Relaxed structures: Fm-3m NaCl(100) on P-3m1 AgScSe2(10-10)

5 cells of NaCl(100) on 3 of AgScSe2(10-10), with [011] along [1-210]; the film is strained by +0.7% and −1.0% in the plane and +0.3% along its normal. The learned potential PET-MAD placed the film on the substrate, for up to three pairs of terminations. DFT then relaxed up to 6 Å on each side of the interface, with the rest of the substrate held and the rest of the film rigid, and the same atoms of each slab alone.

The interface (21 Ag, 35 Cl, 35 Na, 21 Sc and 42 Se atoms), relaxed in r2SCAN+rVV10:
154
Lattice="3.8851 0 0 0 19.773 0 0 0 56" pbc="T T F"
Se 1.943 1.601 7.086
Se 1.943 8.192 7.086
Se 1.943 14.783 7.086
Sc 3.884 2.928 8.269
Ag 3.881 6.527 8.326
Sc 3.884 9.518 8.269
Ag 3.881 13.118 8.326
Sc 3.884 16.11 8.269
Ag 3.881 19.709 8.326
Se 1.941 4.685 9.181
Se 1.941 11.276 9.181
Se 1.941 17.867 9.181
Se 0 1.694 10.565
Se 0 8.285 10.565
Se 0 14.876 10.565
Ag 1.94 6.482 11.505
Ag 1.94 13.073 11.505
Ag 1.94 19.664 11.505
Sc 1.942 3.292 11.566
Sc 1.942 9.883 11.566
Sc 1.942 16.474 11.566
Se 0 4.833 12.678
Se 0 11.424 12.678
Se 0 18.015 12.678
Se 1.942 1.758 13.799
Se 1.942 8.349 13.799
Se 1.942 14.94 13.799
Ag 0 0 14.921
Sc 0 3.296 14.921
Ag 0 6.591 14.921
Sc 0 9.886 14.921
Ag 0 13.182 14.921
Sc 0 16.477 14.921
Se 1.942 4.833 16.042
Se 1.942 11.424 16.042
Se 1.942 18.015 16.042
Se 0 1.758 17.164
Se 0 8.349 17.164
Se 0 14.94 17.164
Ag 1.942 0 18.285
Sc 1.942 3.296 18.285
Ag 1.942 6.591 18.285
Sc 1.942 9.886 18.285
Ag 1.942 13.182 18.285
Sc 1.942 16.477 18.285
Se 0 4.833 19.407
Se 0 11.424 19.407
Se 0 18.015 19.407
Se 1.942 1.758 20.529
Se 1.942 8.349 20.529
Se 1.942 14.94 20.529
Ag 0 0 21.65
Sc 0 3.296 21.65
Ag 0 6.591 21.65
Sc 0 9.886 21.65
Ag 0 13.182 21.65
Sc 0 16.477 21.65
Se 1.942 4.833 22.772
Se 1.942 11.424 22.772
Se 1.942 18.015 22.772
Se 0 1.758 23.893
Se 0 8.349 23.893
Se 0 14.94 23.893
Sc 1.942 3.309 24.939
Sc 1.942 9.912 25.018
Sc 1.943 16.5 25.019
Ag 1.942 0.043 25.085
Ag 1.942 6.729 25.078
Ag 1.942 13.27 25.135
Se 0 4.931 25.959
Se 0 18.052 26.04
Se 0 11.433 26.066
Se 1.943 1.914 27.293
Se 1.942 8.484 27.408
Se 1.943 15.153 27.382
Ag 0.001 0.155 28.176
Sc 0 3.606 28.167
Ag 0 6.685 28.249
Ag 0 13.345 28.154
Sc 0 10.152 28.468
Sc 0.001 16.809 28.488
Se 1.942 11.711 29.346
Se 1.942 4.921 29.376
Se 1.943 18.409 29.37
Cl 0 15.648 30.71
Cl 3.884 8.799 30.885
Na 1.942 13.955 31.414
Na 1.941 6.827 31.653
Na 1.939 19.271 32.013
Cl 3.882 1.317 32.074
Na 1.942 10.629 32.051
Na 1.94 3.301 32.158
Cl 3.883 5.158 32.441
Cl 3.884 12.437 32.436
Cl 1.939 18.73 34.735
Na 3.882 1.062 34.899
Cl 1.94 7.007 34.948
Cl 1.939 14.829 34.945
Cl 1.94 2.981 35.012
Cl 1.94 10.741 34.971
Na 3.882 12.814 35.019
Na 3.882 16.712 34.999
Na 3.882 5.006 35.052
Na 3.882 8.86 35.105
Cl 3.882 0.976 37.769
Na 1.939 2.953 37.769
Cl 3.882 4.931 37.769
Na 1.939 6.908 37.769
Cl 3.882 8.885 37.769
Na 1.939 10.863 37.769
Cl 3.882 12.84 37.769
Na 1.939 14.817 37.769
Cl 3.882 16.795 37.769
Na 1.939 18.772 37.769
Na 3.882 0.976 40.553
Cl 1.939 2.953 40.553
Na 3.882 4.931 40.553
Cl 1.939 6.908 40.553
Na 3.882 8.885 40.553
Cl 1.939 10.863 40.553
Na 3.882 12.84 40.553
Cl 1.939 14.817 40.553
Na 3.882 16.795 40.553
Cl 1.939 18.772 40.553
Cl 3.882 0.976 43.337
Na 1.939 2.953 43.337
Cl 3.882 4.931 43.337
Na 1.939 6.908 43.337
Cl 3.882 8.885 43.337
Na 1.939 10.863 43.337
Cl 3.882 12.84 43.337
Na 1.939 14.817 43.337
Cl 3.882 16.795 43.337
Na 1.939 18.772 43.337
Na 0.008 0.981 46.139
Cl 1.942 2.953 46.108
Na 0.008 4.935 46.139
Cl 1.942 6.907 46.108
Na 0.008 8.89 46.139
Cl 1.942 10.862 46.108
Na 0.008 12.844 46.139
Cl 1.942 14.816 46.108
Na 0.008 16.799 46.139
Cl 1.942 18.771 46.108
Na 1.943 2.952 48.849
Na 1.943 6.907 48.849
Na 1.943 10.861 48.849
Na 1.943 14.816 48.849
Na 1.943 18.771 48.849
Cl 0 0.973 48.956
Cl 0 4.928 48.956
Cl 0 8.883 48.956
Cl 0 12.837 48.956
Cl 0 16.792 48.956

The strained slab of Fm-3m NaCl(100) alone (35 Cl and 35 Na atoms), relaxed in r2SCAN+rVV10:
70
Lattice="3.8851 0 0 0 19.773 0 0 0 30.24" pbc="T T F"
Cl 3.879 0.973 6.723
Cl 3.877 4.924 6.725
Cl 3.882 8.88 6.721
Cl 3.88 12.839 6.719
Cl 3.878 16.791 6.722
Na 1.937 2.946 6.836
Na 1.937 6.903 6.828
Na 1.94 10.858 6.829
Na 1.936 14.811 6.826
Na 1.935 18.768 6.828
Na 3.877 0.974 9.533
Na 3.874 4.929 9.531
Na 3.881 8.881 9.524
Na 3.882 12.841 9.528
Na 3.877 16.796 9.525
Cl 1.934 2.949 9.571
Cl 1.938 6.905 9.566
Cl 1.936 10.86 9.562
Cl 1.936 14.815 9.564
Cl 1.934 18.769 9.563
Cl 3.879 0.978 12.335
Na 1.937 2.955 12.335
Cl 3.879 4.933 12.335
Na 1.937 6.91 12.335
Cl 3.879 8.887 12.335
Na 1.937 10.864 12.335
Cl 3.879 12.842 12.335
Na 1.937 14.819 12.335
Cl 3.879 16.796 12.335
Na 1.937 18.774 12.335
Na 3.879 0.978 15.119
Cl 1.937 2.955 15.119
Na 3.879 4.933 15.119
Cl 1.937 6.91 15.119
Na 3.879 8.887 15.119
Cl 1.937 10.864 15.119
Na 3.879 12.842 15.119
Cl 1.937 14.819 15.119
Na 3.879 16.796 15.119
Cl 1.937 18.774 15.119
Cl 3.879 0.978 17.903
Na 1.937 2.955 17.903
Cl 3.879 4.933 17.903
Na 1.937 6.91 17.903
Cl 3.879 8.887 17.903
Na 1.937 10.864 17.903
Cl 3.879 12.842 17.903
Na 1.937 14.819 17.903
Cl 3.879 16.796 17.903
Na 1.937 18.774 17.903
Na 0.005 0.982 20.704
Cl 1.94 2.954 20.673
Na 0.005 4.937 20.704
Cl 1.94 6.909 20.673
Na 0.005 8.892 20.704
Cl 1.94 10.864 20.673
Na 0.005 12.846 20.704
Cl 1.94 14.818 20.673
Na 0.005 16.801 20.704
Cl 1.94 18.773 20.673
Na 1.94 2.954 23.415
Na 1.94 6.909 23.415
Na 1.94 10.863 23.415
Na 1.94 14.818 23.415
Na 1.94 18.772 23.415
Cl 3.882 0.975 23.521
Cl 3.882 4.93 23.521
Cl 3.882 8.884 23.521
Cl 3.882 12.839 23.521
Cl 3.882 16.794 23.521
